Relaxed structures: Fm-3m YH2(111) on F-43m BN(110)

4 cells of YH2(111) on 5 of BN(110), with [10-1] along [001]; the film is strained by +0.4% and −1.7% in the plane and +0.3% along its normal. The learned potential PET-MAD placed the film on the substrate, for up to three pairs of terminations. DFT then relaxed up to 6 Å on each side of the interface, with the rest of the substrate held and the rest of the film rigid, and the same atoms of each slab alone.

The interface (55 B, 32 H, 55 N and 16 Y atoms), relaxed in r2SCAN+rVV10:
158
Lattice="0 3.6106 0 -12.7653 0 0 0 0 38.4" pbc="T T F"
N -11.489 2.765 6.771
N -8.936 2.765 6.771
N -6.383 2.765 6.771
N -3.83 2.765 6.771
N -1.277 2.765 6.771
B -10.213 3.421 6.99
B -7.66 3.421 6.99
B -5.107 3.421 6.99
B -2.554 3.421 6.99
B -0.001 3.421 6.99
N -10.213 0.923 8.011
N -7.66 0.923 8.011
N -5.106 0.923 8.011
N -2.553 0.923 8.011
N 0 0.923 8.011
B -11.489 1.801 7.994
B -8.936 1.801 7.994
B -6.383 1.801 7.994
B -3.83 1.801 7.994
B -1.277 1.801 7.994
N -11.489 2.706 9.319
N -8.936 2.706 9.319
N -6.383 2.706 9.319
N -3.83 2.706 9.319
N -1.277 2.706 9.319
B -10.212 3.607 9.335
B -7.659 3.607 9.335
B -5.106 3.607 9.335
B -2.553 3.607 9.335
B 0 3.607 9.335
N -10.212 0.903 10.587
N -7.659 0.903 10.587
N -5.106 0.903 10.587
N -2.553 0.903 10.587
N 0 0.903 10.587
B -11.489 1.805 10.587
B -8.936 1.805 10.587
B -6.383 1.805 10.587
B -3.83 1.805 10.587
B -1.276 1.805 10.587
B -10.212 0 11.864
B -7.659 0 11.864
B -5.106 0 11.864
B -2.553 0 11.864
B 0 0 11.864
N -11.489 2.708 11.864
N -8.936 2.708 11.864
N -6.383 2.708 11.864
N -3.83 2.708 11.864
N -1.276 2.708 11.864
N -10.212 0.903 13.14
N -7.659 0.903 13.14
N -5.106 0.903 13.14
N -2.553 0.903 13.14
N 0 0.903 13.14
B -11.489 1.805 13.14
B -8.936 1.805 13.14
B -6.383 1.805 13.14
B -3.83 1.805 13.14
B -1.276 1.805 13.14
B -10.212 0 14.416
B -7.659 0 14.416
B -5.106 0 14.416
B -2.553 0 14.416
B 0 0 14.416
N -11.489 2.708 14.416
N -8.936 2.708 14.416
N -6.383 2.708 14.416
N -3.83 2.708 14.416
N -1.276 2.708 14.416
N -10.212 0.903 15.693
N -7.659 0.903 15.693
N -5.106 0.903 15.693
N -2.553 0.903 15.693
N 0 0.903 15.693
B -11.489 1.805 15.693
B -8.936 1.805 15.693
B -6.383 1.805 15.693
B -3.83 1.805 15.693
B -1.276 1.805 15.693
B -10.211 3.606 16.946
B -7.656 3.599 16.944
B -0.002 3.6 16.947
B -5.106 0.003 16.987
B -2.557 0.002 16.981
N -11.492 2.705 16.955
N -8.932 2.704 16.954
N -6.385 2.703 16.983
N -3.831 2.711 16.968
N -1.276 2.706 16.984
N -10.209 0.912 18.206
B -11.47 1.793 18.25
B -8.951 1.79 18.249
N -12.757 0.903 18.257
N -7.669 0.898 18.251
N -5.118 0.917 18.285
N -2.545 0.918 18.276
B -6.383 1.793 18.284
B -3.838 1.809 18.283
B -1.275 1.795 18.285
B -12.724 3.424 19.311
B -7.694 3.4 19.281
B -10.203 3.577 19.398
N -11.459 2.723 19.478
N -8.96 2.711 19.489
N -3.832 2.725 19.477
B -2.569 3.547 19.488
B -5.105 3.561 19.538
N -1.24 2.749 19.601
N -6.433 2.753 19.595
H -10.166 0.666 20.468
H -2.719 0.657 20.615
Y -6.804 0.78 21.62
Y -0.825 0.78 21.674
Y -10.351 2.482 21.666
Y -3.942 2.56 21.734
H -12.496 2.569 22.064
H -8.169 2.577 22.28
H -11.328 0.704 22.437
H -5.978 2.591 22.409
H -1.888 2.609 22.438
H -4.844 0.762 22.539
H -7.028 0.764 23.85
H -0.652 0.752 23.874
H -10.306 2.544 23.896
H -3.904 2.552 24.008
Y -8.196 2.565 24.611
Y -11.305 0.743 24.733
Y -1.801 2.559 24.694
Y -4.921 0.748 24.766
H -9.196 0.756 25.41
H -2.825 0.752 25.446
H -12.431 2.549 25.402
H -6.076 2.557 25.408
H -11.351 0.75 26.915
H -4.968 0.75 26.915
H -8.16 2.555 26.915
H -1.777 2.555 26.915
Y -9.237 0.75 27.666
Y -2.854 0.75 27.666
Y -12.428 2.555 27.666
Y -6.046 2.555 27.666
H -7.121 0.75 28.445
H -0.738 0.75 28.445
H -10.312 2.556 28.445
H -3.93 2.556 28.445
H -9.244 0.748 29.951
H -2.861 0.748 29.951
H -12.435 2.553 29.951
H -6.052 2.553 29.951
Y -7.125 0.749 30.639
Y -0.742 0.749 30.639
Y -10.316 2.554 30.639
Y -3.934 2.554 30.639
H -11.391 0.753 31.576
H -5.008 0.753 31.576
H -8.199 2.558 31.576
H -1.817 2.558 31.576

The strained slab of Fm-3m YH2(111) alone (32 H and 16 Y atoms), relaxed in r2SCAN+rVV10:
48
Lattice="0 3.6106 0 -12.7653 0 0 0 0 24" pbc="T T F"
H -9.254 0.528 6.637
H -2.872 0.528 6.637
H -12.445 2.333 6.637
H -6.063 2.333 6.637
Y -7.133 0.528 7.593
Y -0.751 0.528 7.593
Y -10.325 2.333 7.593
Y -3.942 2.333 7.593
H -11.405 0.528 8.222
H -5.022 0.528 8.222
H -8.214 2.333 8.222
H -1.831 2.333 8.222
H -7.154 0.527 9.752
H -0.771 0.527 9.752
H -10.345 2.332 9.752
H -3.963 2.332 9.752
Y -11.424 0.526 10.501
Y -5.042 0.526 10.501
Y -8.233 2.332 10.501
Y -1.85 2.332 10.501
H -9.307 0.526 11.274
H -2.924 0.526 11.274
H -12.498 2.332 11.274
H -6.116 2.332 11.274
H -11.432 0.525 12.745
H -5.05 0.525 12.745
H -8.241 2.33 12.745
H -1.858 2.33 12.745
Y -9.318 0.525 13.496
Y -2.936 0.525 13.496
Y -12.51 2.331 13.496
Y -6.127 2.331 13.496
H -7.202 0.526 14.276
H -0.819 0.526 14.276
H -10.393 2.331 14.276
H -4.011 2.331 14.276
H -9.325 0.524 15.782
H -2.942 0.524 15.782
H -12.516 2.329 15.782
H -6.134 2.329 15.782
Y -7.206 0.524 16.47
Y -0.824 0.524 16.47
Y -10.398 2.329 16.47
Y -4.015 2.329 16.47
H -11.472 0.528 17.406
H -5.089 0.528 17.406
H -8.28 2.333 17.406
H -1.898 2.333 17.406
